Relaxed surfaces of Co4Ga3Ge (Im-3m)

Miller indices refer to the conventional cell with roughly a = 5.7 Å. A slab's termination, or an adsorbate's site, needn't be the most stable one. Unless it was free, the lattice is the bulk crystal's, which may come from another functional.

A (110) slab with O added as an adsorbate (48 Co, 36 Ga, 12 Ge and 1 O atoms, net moment 2.9 μB), relaxed in r2SCAN with the first 48 atoms held:
97
Lattice="5.786 8.0476 0 -5.786 8.0476 0 0 0 24.0738" pbc="T T F"
Ge 0 3.818 5.658
Ge -2.893 7.841 5.658
Ga 0 7.841 5.657
Ge 2.893 7.841 5.658
Ga -2.893 11.864 5.657
Ge 0 11.865 5.658
Ga 2.893 11.864 5.657
Ga 0 15.888 5.657
Co -1.447 5.834 5.784
Co 1.447 5.834 5.784
Co -4.34 9.858 5.784
Co -1.446 9.858 5.784
Co 1.446 9.858 5.784
Co 4.34 9.858 5.784
Co -1.447 13.882 5.784
Co 1.447 13.882 5.784
Ga 0 1.806 7.749
Ga -2.893 5.83 7.749
Ga 0 5.799 7.748
Ga 2.893 5.83 7.749
Ga -2.893 9.822 7.748
Ga 2.893 9.822 7.748
Ga 0 9.854 7.749
Ga 0 13.846 7.748
Co -1.46 3.806 7.814
Co 1.46 3.806 7.814
Co -4.353 7.83 7.814
Co -1.433 7.83 7.814
Co 1.433 7.83 7.814
Co 4.353 7.83 7.814
Co -1.46 11.853 7.814
Co 1.46 11.853 7.814
Ga 0 3.752 9.782
Co -1.446 5.763 9.782
Co 1.446 5.763 9.782
Ga -2.893 7.775 9.782
Ge 0 7.775 9.782
Ga 2.893 7.775 9.782
Co -4.339 9.787 9.782
Co -1.446 9.787 9.782
Co 1.446 9.787 9.782
Co 4.339 9.787 9.782
Ge -2.893 11.799 9.782
Ga 0 11.799 9.782
Ge 2.893 11.799 9.782
Co -1.446 13.811 9.782
Co 1.446 13.811 9.782
Ge 0 15.823 9.782
Ga 0 1.681 11.791
Co -1.447 3.692 11.781
Co 1.447 3.692 11.781
Ga -2.882 5.7 11.801
Ga 0 5.704 11.792
Ga 2.882 5.7 11.801
Co -4.343 7.707 11.783
Co -1.438 7.718 11.774
Co 1.438 7.718 11.774
Co 4.343 7.707 11.783
Ga -2.898 9.728 11.792
Ga 0 9.739 11.791
Ga 2.898 9.728 11.792
Co -1.465 11.732 11.784
Co 1.465 11.732 11.784
Ga 0 13.736 11.793
Ge 0 3.66 13.796
Co -1.426 5.63 13.797
Co 1.426 5.63 13.797
Ge -2.893 7.667 13.77
Ga 0 7.678 13.802
Ge 2.893 7.667 13.77
Co -4.347 9.679 13.763
Co -1.446 9.694 13.756
Co 1.446 9.694 13.756
Co 4.347 9.679 13.763
Ge 0 11.694 13.82
Co -1.455 13.668 13.761
Co 1.455 13.668 13.761
Ga 0 15.677 13.81
Ga -2.918 11.683 13.854
Ga 2.918 11.683 13.854
Co -4.254 7.603 15.698
Co 4.254 7.603 15.698
Co -1.53 7.714 15.65
Co 1.53 7.714 15.65
Co -1.431 11.687 15.748
Co 1.431 11.687 15.748
Co -1.328 3.517 15.824
Co 1.328 3.517 15.824
Ga 0 1.392 15.898
Ga 0 9.637 15.935
Ga -2.834 5.609 15.963
Ga 2.834 5.609 15.963
Ga -2.893 9.669 15.987
Ga 2.893 9.669 15.987
Ga 0 13.711 15.966
Ga 0 6.077 16.297
O 0 4.344 16.902

A (110) slab with O added as an adsorbate (48 Co, 36 Ga, 12 Ge and 1 O atoms, net moment 1.4 μB), relaxed in r2SCAN with the first 48 atoms held:
97
Lattice="5.786 8.0476 0 -5.786 8.0476 0 0 0 24.0738" pbc="T T F"
Ga 0 1.568 5.603
Ga -2.893 5.592 5.603
Ga 2.893 5.592 5.603
Ga 0 5.66 5.601
Ga 0 9.616 5.603
Ga -2.893 9.684 5.601
Ga 2.893 9.684 5.601
Ga 0 13.708 5.601
Co -1.411 3.615 5.838
Co 1.411 3.615 5.838
Co -4.304 7.638 5.838
Co -1.482 7.638 5.838
Co 1.482 7.638 5.838
Co 4.304 7.638 5.838
Co -1.411 11.662 5.838
Co 1.411 11.662 5.838
Ge 0 3.636 7.759
Co -1.448 5.639 7.811
Co 1.448 5.639 7.811
Ge -2.893 7.659 7.759
Ga 0 7.655 7.75
Ge 2.893 7.659 7.759
Co -4.341 9.663 7.811
Co -1.445 9.663 7.811
Co 1.445 9.663 7.811
Co 4.341 9.663 7.811
Ga -2.893 11.678 7.75
Ge 0 11.683 7.759
Ga 2.893 11.678 7.75
Co -1.448 13.686 7.811
Co 1.448 13.686 7.811
Ga 0 15.702 7.75
Ga 0 1.672 9.782
Co -1.446 3.683 9.782
Co 1.446 3.683 9.782
Ga -2.893 5.695 9.782
Ga 0 5.695 9.782
Ga 2.893 5.695 9.782
Co -4.339 7.707 9.782
Co -1.446 7.707 9.782
Co 1.446 7.707 9.782
Co 4.339 7.707 9.782
Ga -2.893 9.719 9.782
Ga 0 9.719 9.782
Ga 2.893 9.719 9.782
Co -1.446 11.731 9.782
Co 1.446 11.731 9.782
Ga 0 13.743 9.782
Ga 0.008 3.749 11.796
Co -1.437 5.765 11.785
Co 1.45 5.752 11.787
Ga -2.893 7.764 11.789
Ge 0.007 7.764 11.79
Ga 2.893 7.768 11.789
Co -4.343 9.784 11.78
Co -1.443 9.784 11.78
Co 1.452 9.79 11.781
Co 4.334 9.79 11.781
Ge -2.893 11.785 11.799
Ga -0.008 11.796 11.796
Ge 2.893 11.803 11.788
Co -1.45 13.799 11.787
Co 1.437 13.813 11.785
Ge -0.007 15.812 11.79
Ga -0.019 1.801 13.793
Co -1.454 3.827 13.751
Co 1.483 3.796 13.807
Ga -2.893 5.835 13.822
Ga 0.018 5.794 13.845
Ga 2.893 5.813 13.813
Co -4.366 7.826 13.754
Co -1.42 7.826 13.754
Co 1.439 7.809 13.759
Co 4.347 7.809 13.759
Ga -2.893 9.783 13.797
Ga 0.019 9.848 13.793
Ga 2.893 9.838 13.806
Co -1.483 11.844 13.807
Co 1.454 11.875 13.751
Ga -0.018 13.842 13.845
Co -4.398 9.769 15.749
Co -1.388 9.769 15.749
Co 1.429 9.892 15.745
Co 4.357 9.892 15.745
Co -1.439 5.819 15.793
Co 1.439 13.866 15.793
Ge -0.008 3.801 15.897
Co 1.496 5.922 15.859
Ge -2.893 7.812 15.897
Ga 0.023 7.838 15.941
Ge 2.893 8.003 15.859
Ge 0.008 11.848 15.897
Ga 2.893 11.865 15.926
Co -1.496 13.97 15.859
Ga -0.023 15.886 15.941
Ga -2.893 11.576 15.978
O 2.893 5.121 16.895

A (110) slab (48 Co, 36 Ga and 12 Ge atoms), relaxed in r2SCAN with the first 48 atoms held:
96
Lattice="5.786 8.0476 0 -5.786 8.0476 0 0 0 24.0738" pbc="T T F"
Ge 0 3.818 5.658
Ge -2.893 7.841 5.658
Ga 0 7.841 5.657
Ge 2.893 7.841 5.658
Ga -2.893 11.864 5.657
Ge 0 11.865 5.658
Ga 2.893 11.864 5.657
Ga 0 15.888 5.657
Co -1.447 5.834 5.784
Co 1.447 5.834 5.784
Co -4.34 9.858 5.784
Co -1.446 9.858 5.784
Co 1.446 9.858 5.784
Co 4.34 9.858 5.784
Co -1.447 13.882 5.784
Co 1.447 13.882 5.784
Ga 0 1.806 7.749
Ga -2.893 5.83 7.749
Ga 0 5.799 7.748
Ga 2.893 5.83 7.749
Ga -2.893 9.822 7.748
Ga 2.893 9.822 7.748
Ga 0 9.854 7.749
Ga 0 13.846 7.748
Co -1.46 3.806 7.814
Co 1.46 3.806 7.814
Co -4.353 7.83 7.814
Co -1.433 7.83 7.814
Co 1.433 7.83 7.814
Co 4.353 7.83 7.814
Co -1.46 11.853 7.814
Co 1.46 11.853 7.814
Ga 0 3.752 9.782
Co -1.446 5.763 9.782
Co 1.446 5.763 9.782
Ga -2.893 7.775 9.782
Ge 0 7.775 9.782
Ga 2.893 7.775 9.782
Co -4.339 9.787 9.782
Co -1.446 9.787 9.782
Co 1.446 9.787 9.782
Co 4.339 9.787 9.782
Ge -2.893 11.799 9.782
Ga 0 11.799 9.782
Ge 2.893 11.799 9.782
Co -1.446 13.811 9.782
Co 1.446 13.811 9.782
Ge 0 15.823 9.782
Ga 0 1.678 11.791
Co -1.45 3.685 11.783
Co 1.45 3.685 11.783
Ga -2.892 5.703 11.792
Ga 0 5.697 11.792
Ga 2.892 5.703 11.792
Co -4.343 7.71 11.784
Co -1.44 7.713 11.78
Co 1.44 7.713 11.78
Co 4.343 7.71 11.784
Ga -2.892 9.722 11.793
Ga 0 9.73 11.791
Ga 2.892 9.722 11.793
Co -1.454 11.735 11.784
Co 1.454 11.735 11.784
Ga 0 13.745 11.793
Ge 0 3.63 13.812
Co -1.449 5.632 13.752
Co 1.449 5.632 13.752
Ge -2.884 7.657 13.813
Ga 0 7.653 13.817
Ge 2.884 7.657 13.813
Co -4.34 9.653 13.757
Co -1.444 9.669 13.757
Co 1.444 9.669 13.757
Co 4.34 9.653 13.757
Ga -2.896 11.678 13.826
Ge 0 11.686 13.814
Ga 2.896 11.678 13.826
Co -1.448 13.689 13.759
Co 1.448 13.689 13.759
Ga 0 15.698 13.828
Co -1.406 3.612 15.724
Co 1.406 3.612 15.724
Co -4.292 7.635 15.737
Co -1.471 7.63 15.716
Co 1.471 7.63 15.716
Co 4.292 7.635 15.737
Co -1.41 11.664 15.736
Co 1.41 11.664 15.736
Ga 0 1.566 15.971
Ga -2.879 5.583 15.975
Ga 2.879 5.583 15.975
Ga 0 5.651 15.989
Ga 0 9.607 15.971
Ga -2.888 9.683 15.968
Ga 2.888 9.683 15.968
Ga 0 13.71 15.972
